Relaxed surfaces of TiZnCu3 (Pnma)

Miller indices refer to the conventional cell with roughly a = 4.6 Å, b = 4.3 Å, c = 13.2 Å. A slab's termination, or an adsorbate's site, needn't be the most stable one. Unless it was free, the lattice is the bulk crystal's, which may come from another functional.

A (105) slab (60 Cu, 20 Ti and 20 Zn atoms), relaxed in r2SCAN:
100
Lattice="4.3233 0 0 0 26.1786 0 0 0 24.5079" pbc="T T F"
Zn 1.081 20.951 7.286
Cu 1.081 18.281 7.416
Zn 1.081 23.603 7.382
Cu 1.081 26.104 7.446
Cu 1.081 15.75 7.528
Cu 1.081 2.523 7.616
Ti 1.081 5.149 7.602
Cu 1.081 7.781 7.624
Cu 1.081 10.384 7.585
Ti 1.081 13.096 7.656
Zn 3.242 9.015 7.884
Zn 3.242 11.585 7.863
Ti 3.242 1.193 8.042
Cu 3.242 14.445 8.002
Cu 3.242 22.155 7.993
Cu 3.242 3.803 8.084
Cu 3.242 6.501 8.104
Cu 3.242 16.936 8.072
Ti 3.242 19.478 8.097
Cu 3.242 24.758 8.076
Cu 1.081 22.215 9.492
Ti 1.081 17.122 9.606
Zn 1.081 24.887 9.596
Zn 1.081 1.268 9.75
Cu 1.081 3.822 9.73
Cu 1.081 14.441 9.734
Cu 1.081 19.678 9.655
Cu 1.081 6.481 9.781
Ti 1.081 9.125 9.769
Cu 1.081 11.735 9.768
Zn 3.242 13.013 10.133
Ti 3.242 5.131 10.259
Cu 3.242 10.462 10.339
Zn 3.242 15.615 10.319
Cu 3.242 20.882 10.306
Cu 3.242 2.487 10.38
Cu 3.242 7.768 10.352
Cu 3.242 18.353 10.389
Ti 3.242 23.407 10.364
Cu 3.242 26.063 10.373
Ti 1.081 21.086 11.805
Zn 1.081 2.62 11.936
Cu 1.081 15.766 11.926
Cu 1.081 18.396 11.918
Cu 1.081 23.627 11.865
Cu 1.081 26.127 11.867
Zn 1.081 5.23 12.002
Cu 1.081 7.791 11.965
Cu 1.081 10.456 11.996
Ti 1.081 13.113 11.985
Ti 3.242 9.113 12.523
Cu 3.242 11.77 12.512
Cu 3.242 14.435 12.543
Zn 3.242 16.996 12.506
Cu 3.242 3.83 12.59
Cu 3.242 6.46 12.581
Zn 3.242 19.605 12.572
Cu 3.242 22.277 12.641
Cu 3.242 24.777 12.643
Ti 3.242 1.14 12.703
Cu 1.081 3.873 14.119
Cu 1.081 19.739 14.128
Cu 1.081 22.341 14.135
Ti 1.081 24.998 14.143
Cu 1.081 1.344 14.202
Zn 1.081 6.611 14.189
Cu 1.081 11.764 14.169
Cu 1.081 14.457 14.156
Ti 1.081 17.095 14.249
Zn 1.081 9.213 14.375
Cu 3.242 10.491 14.74
Ti 3.242 13.101 14.739
Cu 3.242 15.745 14.727
Cu 3.242 7.785 14.774
Cu 3.242 18.403 14.778
Zn 3.242 20.958 14.758
Cu 3.242 2.548 14.853
Ti 3.242 5.104 14.902
Zn 3.242 23.517 14.912
Cu 3.242 0.01 15.016
Ti 1.081 2.747 16.411
Cu 1.081 5.29 16.436
Cu 1.081 15.725 16.404
Cu 1.081 18.423 16.424
Cu 1.081 23.646 16.432
Cu 1.081 0.07 16.515
Cu 1.081 7.781 16.506
Ti 1.081 21.033 16.466
Zn 1.081 10.641 16.645
Zn 1.081 13.21 16.624
Ti 3.242 9.13 16.852
Cu 3.242 11.842 16.923
Cu 3.242 14.445 16.884
Ti 3.242 17.077 16.906
Cu 3.242 19.703 16.892
Cu 3.242 6.476 16.979
Cu 3.242 3.944 17.092
Cu 3.242 22.3 17.061
Zn 3.242 24.802 17.126
Zn 3.242 1.275 17.222

A (011) slab (36 Cu, 12 Ti and 12 Zn atoms), relaxed in r2SCAN:
60
Lattice="4.5493 0 0 0 13.6605 0 0 0 26.6225" pbc="T T F"
Zn 0.748 5.376 7.478
Zn 1.527 12.206 7.478
Cu 3.056 6.538 7.884
Cu 3.768 13.369 7.884
Cu 1.544 0.972 8.205
Cu 0.73 7.802 8.205
Ti 3.853 2.214 8.533
Ti 2.971 9.044 8.533
Cu 1.567 3.459 8.924
Cu 0.707 10.289 8.924
Cu 3.831 4.671 9.418
Cu 2.992 11.501 9.418
Ti 1.605 5.968 9.858
Ti 0.67 12.798 9.858
Cu 2.988 0.381 10.268
Cu 3.836 7.211 10.268
Cu 0.754 1.595 10.61
Cu 1.521 8.425 10.61
Zn 2.948 2.843 11.042
Zn 3.876 9.673 11.042
Zn 0.683 3.975 11.461
Zn 1.592 10.806 11.461
Cu 3.069 5.25 11.88
Cu 3.755 12.08 11.88
Cu 0.71 6.465 12.279
Cu 1.564 13.295 12.279
Ti 3.884 0.852 12.689
Ti 2.94 7.682 12.689
Cu 1.574 2.103 13.09
Cu 0.7 8.933 13.09
Cu 3.849 3.359 13.532
Cu 2.975 10.19 13.532
Ti 1.61 4.61 13.934
Ti 0.665 11.441 13.934
Cu 3.839 5.828 14.344
Cu 2.985 12.658 14.344
Cu 0.795 0.212 14.742
Cu 1.48 7.042 14.742
Zn 2.957 1.487 15.162
Zn 3.867 8.317 15.162
Zn 0.673 2.619 15.581
Zn 1.602 9.449 15.581
Cu 3.028 3.867 16.013
Cu 3.796 10.697 16.013
Cu 0.713 5.081 16.354
Cu 1.562 11.911 16.354
Ti 2.945 6.324 16.765
Ti 3.879 13.154 16.765
Cu 1.557 0.791 17.205
Cu 0.718 7.622 17.205
Cu 3.842 2.003 17.699
Cu 2.982 8.833 17.699
Ti 1.579 3.248 18.09
Ti 0.696 10.079 18.09
Cu 3.819 4.49 18.418
Cu 3.005 11.32 18.418
Cu 1.494 5.754 18.738
Cu 0.781 12.584 18.738
Zn 3.023 0.086 19.145
Zn 3.801 6.916 19.145

A (010) slab (36 Cu, 12 Ti and 12 Zn atoms), relaxed in r2SCAN:
60
Lattice="4.5493 0 0 0 12.9583 0 0 0 25.5082" pbc="T T F"
Zn 3.026 2.561 7.169
Zn 0.751 3.918 7.169
Ti 2.923 7.766 7.329
Ti 0.648 11.671 7.329
Cu 2.972 0.016 7.393
Cu 0.77 1.356 7.382
Cu 3.044 5.123 7.382
Cu 0.697 6.463 7.393
Cu 0.669 9.053 7.437
Cu 2.944 10.385 7.437
Ti 3.874 1.237 9.467
Cu 1.59 2.604 9.481
Cu 3.864 3.876 9.481
Ti 1.6 5.242 9.467
Cu 3.818 6.519 9.507
Cu 1.502 7.795 9.525
Zn 3.817 9.092 9.541
Zn 1.542 10.345 9.541
Cu 3.777 11.642 9.525
Cu 1.543 12.919 9.507
Cu 0.791 1.307 11.644
Zn 2.972 2.635 11.645
Zn 0.697 3.845 11.645
Cu 3.066 5.172 11.644
Cu 2.978 0.027 11.658
Cu 0.704 6.452 11.658
Ti 2.937 7.728 11.709
Cu 0.691 9.055 11.691
Cu 2.966 10.382 11.691
Ti 0.662 11.71 11.709
Ti 3.887 1.249 13.799
Cu 1.583 2.576 13.818
Cu 3.858 3.903 13.818
Ti 1.612 5.231 13.799
Cu 3.845 6.506 13.85
Cu 1.571 12.931 13.85
Cu 1.484 7.786 13.864
Zn 3.852 9.114 13.863
Zn 1.577 10.324 13.863
Cu 3.758 11.651 13.864
Cu 3.006 0.04 16.001
Cu 0.773 1.316 15.983
Zn 3.007 2.613 15.967
Zn 0.732 3.866 15.967
Cu 3.047 5.163 15.983
Cu 0.732 6.44 16.001
Ti 2.95 7.716 16.042
Cu 0.685 9.083 16.028
Cu 2.96 10.355 16.028
Ti 0.675 11.721 16.042
Cu 1.606 2.574 18.071
Cu 3.88 3.906 18.071
Cu 3.852 6.495 18.115
Cu 1.505 7.835 18.126
Cu 3.78 11.602 18.126
Cu 1.577 12.942 18.115
Ti 3.901 1.287 18.179
Ti 1.626 5.192 18.179
Zn 3.798 9.04 18.339
Zn 1.523 10.397 18.339

A (001) slab (12 Cu, 4 Ti and 4 Zn atoms), relaxed in r2SCAN:
20
Lattice="4.3233 0 0 0 4.5493 0 0 0 26.4555" pbc="T T F"
Zn 1.081 1.551 7.3
Cu 3.242 2.838 7.515
Cu 1.081 3.775 8.567
Ti 3.242 0.658 8.75
Cu 1.081 1.595 9.974
Cu 3.242 2.998 10.056
Ti 1.081 3.907 11.193
Cu 3.242 0.809 11.315
Cu 1.081 1.612 12.579
Zn 3.242 3.003 12.617
Zn 3.242 0.728 13.839
Cu 1.081 3.886 13.877
Cu 3.242 3.084 15.14
Ti 1.081 1.633 15.263
Cu 3.242 0.723 16.4
Cu 1.081 3.87 16.482
Ti 3.242 2.933 17.706
Cu 1.081 1.501 17.889
Cu 3.242 0.563 18.941
Zn 1.081 3.825 19.155

A (101) slab (36 Cu, 12 Ti and 12 Zn atoms), relaxed in r2SCAN:
60
Lattice="4.3233 0 0 0 13.7337 0 0 0 27.9733" pbc="T T F"
Cu 3.242 1.725 7.478
Zn 1.081 3.131 7.815
Cu 3.242 6.318 8.303
Cu 3.242 13.064 8.357
Cu 1.081 0.78 8.465
Ti 1.081 7.734 8.768
Cu 3.242 3.87 8.943
Zn 3.242 10.559 8.872
Cu 1.081 5.272 9.252
Ti 1.081 12.205 9.473
Ti 3.242 1.34 9.847
Cu 3.242 8.352 10.013
Cu 1.081 9.767 10.279
Zn 1.081 2.979 10.355
Ti 3.242 5.852 10.644
Cu 3.242 12.772 10.95
Cu 1.081 0.517 11.15
Cu 1.081 7.303 11.2
Cu 3.242 3.403 11.628
Zn 3.242 10.336 11.553
Cu 1.081 11.795 12.035
Zn 1.081 4.894 12.063
Cu 3.242 0.962 12.537
Cu 3.242 7.874 12.503
Cu 1.081 2.461 12.816
Ti 1.081 9.334 12.929
Cu 3.242 5.439 13.336
Zn 3.242 12.206 13.372
Cu 1.081 6.887 13.692
Ti 1.081 0.084 13.79
Ti 3.242 2.93 14.183
Cu 3.242 9.86 14.281
Zn 1.081 4.541 14.601
Cu 1.081 11.309 14.637
Ti 3.242 7.413 15.045
Cu 3.242 0.553 15.158
Cu 1.081 2.052 15.436
Cu 1.081 8.874 15.471
Cu 3.242 4.953 15.939
Zn 3.242 11.854 15.91
Cu 1.081 13.345 16.346
Zn 1.081 6.411 16.42
Cu 3.242 2.497 16.823
Cu 3.242 9.445 16.773
Cu 1.081 3.976 17.023
Ti 1.081 10.895 17.33
Zn 3.242 0.034 17.619
Cu 3.242 6.981 17.695
Cu 1.081 8.396 17.96
Ti 1.081 1.674 18.126
Ti 3.242 4.543 18.5
Cu 3.242 11.476 18.721
Cu 1.081 12.877 19.03
Zn 1.081 6.189 19.102
Ti 3.242 9.013 19.206
Cu 3.242 2.234 19.508
Cu 1.081 3.683 19.616
Cu 1.081 10.429 19.67
Zn 3.242 13.617 20.158
Cu 1.081 1.289 20.495

A (111) slab (48 Cu, 16 Ti and 16 Zn atoms), relaxed in r2SCAN:
80
Lattice="6.2759 0 0 2.9782 13.3319 0 0 0 27.0375" pbc="T T F"
Cu 4.619 12.74 7.561
Zn 3.682 4.77 7.799
Ti 6.065 5.925 7.816
Cu 6.209 8.588 8.075
Cu 2.596 11.42 8.164
Ti 1.675 1.932 8.307
Zn 6.341 11.137 8.527
Cu 4.052 7.295 8.597
Cu 5.868 0.547 8.666
Cu 1.543 4.406 8.76
Zn 5.561 3.167 8.852
Cu 3.431 0.305 9.214
Cu 1.677 6.93 9.209
Cu 4.276 9.745 9.177
Zn 8.081 9.448 9.519
Cu 3.351 2.825 9.925
Ti 4.228 12.291 9.853
Cu 5.966 5.362 10.159
Ti 3.418 5.391 10.422
Ti 5.807 7.909 10.357
Cu 7.927 11.999 10.407
Cu 1.41 1.307 10.699
Ti 5.125 1.207 11.024
Cu 3.265 7.904 10.976
Zn 1.213 3.718 11.133
Cu 5.895 10.531 11.079
Zn 3.338 10.349 11.554
Cu 7.562 6.337 11.729
Cu 5.962 13.05 11.741
Cu 4.983 3.712 11.757
Cu 7.521 8.878 12.218
Cu 4.998 6.278 12.309
Cu 3.368 12.856 12.283
Zn 2.956 2.255 12.402
Zn 5.013 8.788 12.813
Ti 7.517 11.454 12.918
Cu 6.67 2.077 12.973
Cu 2.963 4.712 12.974
Cu 4.928 11.255 13.435
Ti 6.689 4.641 13.548
Ti 2.884 7.218 13.489
Cu 4.646 0.604 13.602
Ti 2.057 0.405 14.119
Cu 6.61 7.147 14.064
Cu 2.904 9.781 14.064
Zn 4.56 3.07 14.225
Zn 6.617 9.603 14.636
Cu 4.575 5.581 14.728
Cu 2.052 2.981 14.819
Cu 2.907 12.335 14.754
Cu 2.011 5.521 15.309
Cu 4.59 8.147 15.28
Cu 6.59 12.141 15.296
Zn 6.236 1.509 15.483
Zn 2.084 8.141 15.904
Cu 3.678 1.328 15.959
Ti 4.448 10.652 16.013
Cu 6.309 3.954 16.062
Cu 8.163 10.552 16.338
Ti 6.155 6.467 16.615
Cu 4.625 13.192 16.631
Ti 3.766 3.95 16.681
Cu 3.607 6.496 16.878
Cu 6.222 9.033 17.113
Ti 8.324 12.899 17.184
Zn 1.493 2.41 17.519
Cu 1.621 4.929 17.828
Cu 6.143 11.554 17.824
Cu 5.297 2.114 17.861
Zn 4.013 8.692 18.186
Cu 1.755 7.453 18.278
Cu 5.522 4.564 18.441
Cu 3.706 11.312 18.372
Zn 3.233 0.721 18.511
Ti 7.899 9.927 18.731
Cu 0.702 0.438 18.873
Cu 3.365 3.27 18.963
Ti 3.509 5.933 19.221
Zn 5.892 7.088 19.238
Cu 7.933 12.45 19.476

A (021) slab (60 Cu, 20 Ti and 20 Zn atoms), relaxed in r2SCAN:
100
Lattice="4.5493 0 0 0 26.2748 0 0 0 26.2291" pbc="T T F"
Zn 0.754 17.544 7.454
Cu 3.052 18.759 7.697
Cu 0.723 20.056 7.849
Ti 2.951 21.357 7.997
Cu 0.692 22.598 8.3
Cu 2.962 23.911 8.526
Zn 1.508 10.732 8.55
Ti 0.664 25.186 8.626
Cu 3.755 11.948 8.76
Cu 2.984 0.185 8.899
Cu 1.532 13.255 8.869
Ti 3.845 14.536 8.994
Cu 0.783 1.503 9.112
Zn 3.034 2.715 9.083
Cu 1.557 15.839 9.166
Zn 0.757 4.047 9.33
Cu 3.822 17.115 9.462
Cu 3.056 5.188 9.736
Ti 1.593 18.476 9.725
Cu 0.707 6.511 9.936
Cu 3.825 19.769 9.959
Ti 2.944 7.775 10.074
Cu 1.517 21.005 10.154
Cu 0.686 9.07 10.285
Zn 3.839 22.295 10.392
Cu 2.972 10.349 10.58
Zn 1.565 23.518 10.595
Ti 0.652 11.701 10.8
Cu 3.792 24.803 10.789
Cu 2.97 12.991 10.997
Cu 1.553 26.062 10.977
Ti 3.88 1.053 11.146
Cu 0.749 14.249 11.134
Cu 1.592 2.392 11.404
Zn 2.937 15.562 11.356
Cu 3.872 3.646 11.631
Zn 0.673 16.733 11.587
Ti 1.607 4.986 11.809
Cu 3.079 18.07 11.82
Cu 0.713 19.339 12.047
Cu 3.83 6.234 12.063
Cu 1.513 7.504 12.248
Ti 2.947 20.594 12.305
Zn 3.848 8.784 12.452
Cu 0.706 21.903 12.495
Zn 1.564 9.997 12.702
Cu 2.976 23.213 12.727
Cu 3.751 11.301 12.925
Ti 0.671 24.511 12.949
Cu 1.561 12.564 13.118
Cu 2.988 25.782 13.112
Cu 0.798 0.77 13.304
Ti 3.879 13.834 13.28
Zn 2.985 2.073 13.527
Cu 1.573 15.132 13.502
Cu 3.843 16.442 13.734
Zn 0.701 3.286 13.777
Ti 1.602 17.751 13.924
Cu 3.036 4.566 13.981
Cu 0.719 5.837 14.166
Cu 3.836 19.006 14.182
Ti 2.942 7.085 14.42
Cu 1.471 20.275 14.409
Cu 0.677 8.425 14.598
Zn 3.876 21.613 14.642
Cu 2.957 9.678 14.825
Zn 1.613 22.783 14.873
Ti 0.669 11.017 15.083
Cu 3.8 24.096 15.095
Cu 1.579 25.354 15.232
Cu 2.996 12.283 15.252
Ti 3.897 0.369 15.429
Cu 0.757 13.542 15.44
Cu 1.577 1.722 15.649
Zn 2.984 14.827 15.634
Zn 0.71 16.05 15.837
Cu 3.864 3 15.944
Cu 3.032 17.34 16.075
Ti 1.605 4.295 16.155
Cu 3.842 5.56 16.293
Cu 0.724 18.576 16.27
Cu 1.493 6.882 16.493
Ti 2.956 19.869 16.504
Cu 0.728 21.23 16.767
Zn 3.792 8.023 16.899
Zn 1.515 9.355 17.146
Cu 3.766 10.567 17.118
Cu 2.993 22.506 17.063
Ti 0.704 23.81 17.235
Cu 1.565 11.886 17.33
Cu 3.017 25.09 17.36
Cu 0.794 0.122 17.469
Ti 3.885 13.159 17.603
Zn 3.041 1.338 17.679
Cu 1.587 14.434 17.703
Cu 3.857 15.747 17.929
Ti 1.598 16.988 18.232
Cu 3.826 18.289 18.38
Cu 1.497 19.587 18.532
Zn 3.795 20.801 18.775

A (114) slab (60 Cu, 20 Ti and 20 Zn atoms), relaxed in r2SCAN with the first 38 atoms held:
100
Lattice="6.2759 0 0 -0.639 18.0294 0 0 0 25.9114" pbc="T T F"
Cu 0.009 8.698 10.871
Cu 5.947 4.973 10.97
Zn 1.248 2.972 11.12
Cu 1.719 6.651 11.151
Zn 2.897 1.018 11.41
Ti 3.403 4.617 11.41
Cu 5.028 2.594 11.602
Cu 3.979 16.952 11.657
Cu 0.401 0.549 11.804
Cu 5.567 14.986 11.855
Ti 1.434 16.524 12.028
Ti 0.905 12.998 12.066
Cu 3.048 14.536 12.239
Cu 2.577 10.943 12.289
Cu 4.636 12.57 12.436
Cu 4.226 8.899 12.492
Ti 5.851 6.875 12.683
Zn 0.081 10.474 12.684
Cu 1.26 4.841 12.942
Zn 1.73 8.52 12.974
Cu 3.307 6.519 13.123
Cu 2.969 2.795 13.222
Zn 4.546 0.793 13.372
Cu 5.016 4.473 13.404
Ti 0.425 2.438 13.663
Zn 5.556 16.869 13.662
Cu 2.05 0.415 13.854
Cu 1.001 14.773 13.91
Cu 2.589 12.807 14.107
Cu 3.06 16.4 14.057
Ti 4.202 10.819 14.318
Ti 4.732 14.345 14.28
Cu 5.875 8.764 14.542
Cu 0.07 12.357 14.491
Cu 1.248 6.72 14.744
Cu 1.658 10.391 14.689
Ti 2.873 4.696 14.935
Zn 3.379 8.295 14.936
Cu 5.882 1.324 7.511
Ti 1.801 2.813 7.748
Ti 0.633 17.386 7.668
Cu 3.416 0.859 7.846
Cu 2.22 15.261 7.907
Zn -0.311 14.787 7.961
Cu 4.325 16.877 7.955
Cu 3.87 13.263 8.11
Ti 5.547 11.227 8.235
Zn 1.441 12.866 8.251
Cu 0.877 9.154 8.523
Cu 2.921 10.825 8.533
Zn 4.016 5.224 8.716
Cu 2.57 7.19 8.737
Cu 4.655 8.877 8.9
Zn 5.761 3.414 8.973
Ti 0.007 6.777 9.095
Cu 1.677 4.799 9.347
Cu 1.386 1.078 9.472
Cu 3.423 2.759 9.603
Cu 2.312 17.133 9.639
Ti 5.105 0.7 9.75
Ti 3.935 15.165 9.816
Cu 5.581 13.109 10.004
Cu -0.213 16.706 9.996
Cu 0.918 11.102 10.219
Cu 1.33 14.707 10.182
Ti 2.556 9.058 10.402
Zn 3.011 12.619 10.396
Cu 4.245 7.033 10.675
Zn 4.702 10.701 10.716
Cu 4.571 2.636 15.185
Zn 5.053 6.341 15.26
Cu 0 0.615 15.444
Cu 0.304 4.319 15.441
Zn 0.947 16.644 15.625
Cu 2.007 2.274 15.669
Zn 2.639 14.723 15.941
Ti 3.723 0.273 15.954
Cu 4.31 12.637 16.148
Cu 4.722 16.239 16.122
Cu 0.093 14.256 16.264
Cu 5.81 10.618 16.445
Ti 1.75 12.155 16.486
Ti 1.193 8.648 16.559
Cu 2.885 6.542 16.749
Cu 3.343 10.119 16.745
Cu 4.529 4.529 16.962
Cu 4.949 8.194 16.952
Ti -0.067 2.441 17.216
Zn 0.332 6.168 17.334
Cu 1.598 0.4 17.439
Zn 2.047 4.212 17.472
Cu 3.602 2.171 17.591
Cu 5.37 0.108 17.843
Cu 2.679 16.492 17.789
Zn 4.174 14.487 18.124
Ti 0.084 16.049 18.111
Zn -0.332 12.643 18.191
Cu 1.78 14.048 18.227
Cu 1.318 10.659 18.274
Cu 3.4 12.059 18.371

A (103) slab (48 Cu, 16 Ti and 16 Zn atoms), relaxed in r2SCAN:
80
Lattice="4.3233 0 0 0 18.8198 0 0 0 27.082" pbc="T T F"
Cu 1.081 0.337 7.497
Ti 1.081 9.731 7.697
Cu 3.242 8.265 7.877
Cu 3.242 17.708 7.885
Zn 1.081 2.919 7.965
Cu 1.081 12.247 8.213
Ti 3.242 1.318 8.427
Cu 3.242 10.886 8.423
Zn 1.081 5.399 8.697
Zn 3.242 13.344 8.745
Cu 1.081 14.774 8.741
Cu 3.242 3.925 8.95
Cu 1.081 7.819 9.236
Ti 1.081 17.445 9.3
Zn 3.242 15.767 9.476
Cu 3.242 6.432 9.601
Cu 1.081 1.127 9.986
Cu 1.081 10.468 10.042
Ti 3.242 8.988 10.171
Cu 1.081 3.606 10.439
Cu 3.242 18.495 10.387
Ti 1.081 13.072 10.602
Cu 3.242 2.149 10.915
Cu 3.242 11.569 10.911
Zn 1.081 6.234 11.155
Cu 1.081 15.596 11.191
Ti 3.242 4.609 11.51
Cu 3.242 14.158 11.54
Cu 1.081 18.166 11.833
Zn 1.081 8.723 11.862
Zn 3.242 16.618 12.026
Cu 3.242 7.208 12.151
Ti 1.081 1.975 12.424
Cu 1.081 11.239 12.436
Zn 3.242 0.339 12.793
Cu 3.242 9.775 12.758
Cu 1.081 4.47 13.028
Cu 1.081 13.812 13.089
Ti 3.242 12.343 13.348
Cu 3.242 2.982 13.47
Cu 1.081 6.915 13.612
Ti 1.081 16.374 13.734
Cu 3.242 14.905 13.993
Cu 3.242 5.427 14.054
Cu 1.081 0.122 14.324
Zn 1.081 9.559 14.289
Cu 3.242 17.478 14.646
Ti 3.242 7.922 14.658
Cu 1.081 2.69 14.931
Zn 1.081 12.099 15.056
Zn 3.242 1.174 15.22
Cu 3.242 10.551 15.249
Cu 1.081 14.559 15.542
Ti 1.081 5.289 15.573
Zn 3.242 3.664 15.927
Cu 3.242 13.121 15.891
Cu 1.081 7.748 16.167
Cu 1.081 17.148 16.171
Ti 3.242 15.645 16.48
Cu 3.242 6.291 16.643
Cu 1.081 10.222 16.695
Ti 1.081 0.91 16.911
Cu 3.242 18.249 17.04
Cu 3.242 8.77 17.096
Cu 1.081 3.465 17.481
Zn 1.081 12.95 17.606
Cu 3.242 2.078 17.846
Ti 3.242 11.272 17.782
Cu 1.081 5.972 18.132
Cu 3.242 13.943 18.341
Zn 1.081 15.373 18.337
Zn 3.242 4.498 18.385
Ti 1.081 8.579 18.655
Cu 1.081 17.831 18.659
Cu 3.242 16.47 18.869
Zn 3.242 6.978 19.117
Cu 1.081 1.633 19.205
Cu 1.081 11.009 19.197
Ti 3.242 0.167 19.385
Cu 3.242 9.56 19.585

A (015) slab (60 Cu, 20 Ti and 20 Zn atoms), relaxed in r2SCAN:
100
Lattice="4.5493 0 0 0 25.203 0 0 0 24.7826" pbc="T T F"
Zn 1.408 8.769 7.311
Zn 0.867 21.37 7.311
Zn 3.019 4.891 7.452
Zn 3.805 17.493 7.452
Cu 0.656 3.748 7.614
Cu 0.638 6.256 7.605
Ti 0.861 11.443 7.558
Cu 1.618 16.349 7.614
Cu 1.637 18.858 7.605
Ti 1.414 24.044 7.558
Cu 0.564 1.325 7.68
Cu 1.711 13.926 7.68
Cu 3.695 9.577 8.326
Cu 3.129 22.178 8.326
Ti 2.852 2.293 8.508
Cu 2.93 7.122 8.482
Cu 3.168 12.185 8.478
Ti 3.972 14.894 8.508
Cu 3.893 19.724 8.482
Cu 3.656 24.786 8.478
Zn 1.519 5.025 9.584
Ti 0.66 7.744 9.636
Cu 1.629 10.235 9.593
Zn 0.756 17.626 9.584
Ti 1.615 20.345 9.636
Cu 0.646 22.837 9.593
Cu 1.438 0.184 9.682
Cu 0.837 12.786 9.682
Cu 0.599 2.673 9.837
Cu 1.675 15.274 9.837
Cu 3.777 5.74 10.543
Cu 3.047 18.341 10.543
Ti 3.932 10.837 10.587
Ti 2.892 23.439 10.587
Zn 3.748 0.818 10.734
Cu 2.987 8.382 10.712
Zn 3.076 13.42 10.734
Cu 3.837 20.984 10.712
Cu 2.909 3.342 10.876
Cu 3.915 15.943 10.876
Cu 1.618 6.443 11.717
Cu 0.657 19.045 11.717
Cu 0.813 9.045 11.835
Cu 1.638 11.544 11.842
Cu 1.462 21.647 11.835
Cu 0.637 24.146 11.842
Zn 1.497 1.425 11.885
Zn 0.778 14.026 11.885
Ti 0.618 4.059 12.019
Ti 1.657 16.66 12.019
Ti 3.931 7.065 12.763
Ti 2.893 19.667 12.763
Cu 3.736 2.079 12.947
Zn 3.052 9.7 12.898
Cu 3.912 12.182 12.94
Cu 3.088 14.68 12.947
Zn 3.772 22.301 12.898
Cu 2.912 24.783 12.94
Cu 2.932 4.681 13.066
Cu 3.892 17.283 13.066
Cu 1.64 7.782 13.907
Cu 0.634 20.384 13.907
Zn 0.802 10.306 14.048
Zn 1.473 22.907 14.048
Cu 1.562 2.742 14.071
Cu 0.712 15.344 14.071
Ti 0.617 0.287 14.196
Cu 0.772 5.384 14.239
Ti 1.658 12.888 14.196
Cu 1.502 17.986 14.239
Cu 3.95 8.451 14.945
Cu 2.874 21.053 14.945
Ti 3.889 3.381 15.147
Cu 3.111 10.94 15.101
Ti 2.935 15.982 15.147
Cu 3.713 23.541 15.101
Cu 2.921 0.889 15.19
Zn 3.031 6.099 15.198
Cu 3.903 13.49 15.19
Zn 3.793 18.701 15.198
Cu 1.619 4.002 16.3
Ti 1.697 8.832 16.275
Cu 0.893 11.541 16.305
Cu 0.656 16.603 16.3
Ti 0.577 21.433 16.275
Cu 1.382 24.142 16.305
Cu 0.854 1.547 16.457
Cu 1.421 14.149 16.457
Cu 3.985 9.8 17.102
Cu 2.839 22.401 17.102
Cu 3.911 4.868 17.178
Cu 3.893 7.377 17.169
Ti 3.135 12.283 17.225
Cu 2.912 17.469 17.178
Cu 2.931 19.978 17.169
Ti 3.689 24.885 17.225
Zn 1.53 6.233 17.33
Zn 0.745 18.834 17.33
Zn 3.141 2.355 17.472
Zn 3.683 14.957 17.472

A (114) slab (60 Cu, 20 Ti and 20 Zn atoms), relaxed in r2SCAN:
100
Lattice="6.2759 0 0 -0.639 18.0294 0 0 0 25.8632" pbc="T T F"
Zn 0.699 11.478 7.503
Cu 5.457 13.434 7.508
Zn 2.374 9.587 7.62
Cu 0.997 15.271 7.689
Ti 2.777 13.294 7.857
Cu 3.982 7.583 8.044
Cu 4.398 11.231 8.005
Cu -0.227 9.237 8.234
Cu 5.528 5.686 8.356
Ti 0.922 3.747 8.511
Ti 1.464 7.178 8.506
Cu 3.089 5.226 8.671
Zn -0.041 1.173 8.8
Cu 2.511 1.651 8.788
Cu 4.618 3.206 8.8
Ti 5.168 15.556 8.978
Zn 1.029 17.32 9.002
Cu 3.502 17.687 8.97
Cu 0.67 13.533 9.397
Cu 2.664 15.292 9.443
Cu 2.355 11.476 9.59
Zn 3.869 9.463 9.723
Cu 4.361 13.215 9.818
Zn 5.536 7.553 10.048
Ti -0.255 11.143 10.052
Cu 1.044 5.45 10.35
Cu 1.4 9.124 10.261
Cu 2.605 3.495 10.504
Cu 3.069 7.078 10.497
Ti 4.773 4.969 10.637
Ti 4.248 1.529 10.699
Cu 5.236 17.475 10.843
Cu 0.116 3.031 10.873
Cu 1.622 1.022 11.023
Cu 0.586 15.482 11.075
Ti 2.234 13.42 11.317
Zn 2.638 17.052 11.264
Cu 3.912 11.387 11.585
Zn 4.372 15.097 11.552
Cu -0.322 13.063 11.772
Cu 5.622 9.314 11.851
Zn 0.924 7.314 12.015
Cu 1.392 11.023 12.04
Zn 2.609 5.34 12.331
Ti 3.083 8.993 12.299
Cu 4.712 6.917 12.494
Cu 4.329 3.276 12.598
Cu 5.889 1.323 12.74
Cu 0.095 4.879 12.74
Ti 1.78 2.813 12.89
Ti 0.559 17.396 12.973
Cu 3.365 0.856 13.123
Cu 2.244 15.33 13.123
Cu 4.286 16.932 13.266
Cu 3.903 13.292 13.37
Zn -0.27 14.869 13.532
Ti 5.532 11.215 13.564
Cu 0.947 9.185 13.823
Zn 1.415 12.895 13.848
Cu 2.993 10.895 14.012
Cu 2.662 7.145 14.092
Zn 4.243 5.111 14.312
Cu 4.703 8.821 14.278
Ti 0.105 6.788 14.546
Zn 5.977 3.157 14.599
Cu 1.356 1.157 14.84
Cu 1.753 4.726 14.789
Cu 3.379 2.734 15.02
Cu 2.223 17.177 14.99
Ti 5.006 0.65 15.164
Ti 3.842 15.24 15.226
Cu 5.546 13.131 15.366
Cu -0.266 16.714 15.359
Cu 1.295 14.758 15.513
Cu 0.939 11.084 15.602
Ti 2.594 9.066 15.811
Zn 3.079 12.656 15.816
Cu 4.254 6.994 16.045
Zn 4.746 10.745 16.141
Cu -0.016 8.733 16.274
Cu 5.951 4.916 16.42
Cu 1.669 6.676 16.466
Cu 5.113 2.521 16.894
Zn 1.31 2.888 16.861
Ti 3.447 4.653 16.885
Cu 0.467 0.528 17.076
Zn 3.019 1.006 17.063
Cu 3.997 17.002 17.063
Cu 5.526 14.982 17.192
Ti 0.875 13.03 17.357
Ti 1.417 16.462 17.353
Cu 3.087 14.522 17.507
Cu 2.566 10.972 17.629
Cu 4.633 12.625 17.82
Cu 4.217 8.978 17.858
Ti 5.838 6.914 18.006
Cu 1.342 4.938 18.174
Zn -0.035 10.621 18.243
Cu 3.158 6.774 18.355
Zn 1.64 8.731 18.36
